Crystal record: BaCaScNbO6 (R3)

This crystal was built from Ba2ScBiO6 (R-3; itself a constructed crystal) by replacing 50% of the Ba by Sr in an ordered pattern, then replacing Bi by Nb, then replacing Sr by Ca.

We optimised the atoms and lattice with plane-wave r2SCAN in VASP, keeping the symmetry. For comparison we relaxed it with the hybrid HSE06 (VASP), PBEsol (VASP) and the machine-learned potential SevenNet-0.

Computing times, on virtual CPUs of a shared Intel Xeon server
Method | k-points | One run
r2SCAN (VASP) | 6×6×6 | 4.3 min on 2 CPUs
PBEsol (VASP) | 6×6×6 | 4 min on 1 CPU
revTPSS (VASP) | 6×6×6 | 10 min on 1 CPU
HSE06 (VASP) | 3×3×3 | 4.7 min on 16 CPUs
SevenNet-0 | n/a | under 1 s on 1 CPU
One run is the wall time to compute the 10-atom cell from scratch, at fixed geometry with those k-points, plus any analysis of its bands, orbitals and charges, which differs between methods. Semilocal runs correct the energies, forces and stresses of HSE06 (VASP) for a coarse k-mesh, and a single run's time leaves them out.

The HSE06 k-mesh is coarse, which can put its gap about 0.05 eV off.

The crystal is trigonal (R3). Its primitive cell in POSCAR format:
BaCaScNbO6
1.0
2.8501 1.6455 4.7454
-2.8501 1.6455 4.7454
0 -3.291 4.7454
O Sc Ca Ba Nb
6 1 1 1 1
Direct
0.2376 0.6787 0.831
0.742 0.2739 0.2069
0.831 0.2376 0.6787
0.2069 0.742 0.2739
0.6787 0.831 0.2376
0.2739 0.2069 0.742
0.5038 0.5038 0.5038
0.2731 0.2731 0.2731
0.7532 0.7532 0.7532
0.9999 0.9999 0.9999

Ca has 6 O at 2.44 to 2.53 Å; Sc has 6 O at 2.08 to 2.15 Å; Nb has 6 O at 1.96 to 2.04 Å.

Property | Method and value
Band gap (eV) | r2SCAN gives 3.68, HSE06 gives 4.81, PBEsol gives 3.25
Formation energy (eV/atom) | r2SCAN gives −3.422, HSE06 gives −3.259, PBEsol gives −3.226, SevenNet-0 gives −3.087
Volume per atom (Å³) | r2SCAN gives 13.35, HSE06 gives 13.25, PBEsol gives 13.12, SevenNet-0 gives 13.78
Bulk modulus (GPa) | SevenNet-0 gives 132
Harmonic-mean hole mass (m_e) | r2SCAN gives 3.25, HSE06 gives 3.02

In r2SCAN the gap is indirect; the valence edge is mainly O p; the conduction edge is mainly Nb d and Sc d.

At 0 K, SevenNet-0 finds no imaginary vibration in a supercell of 80 atoms.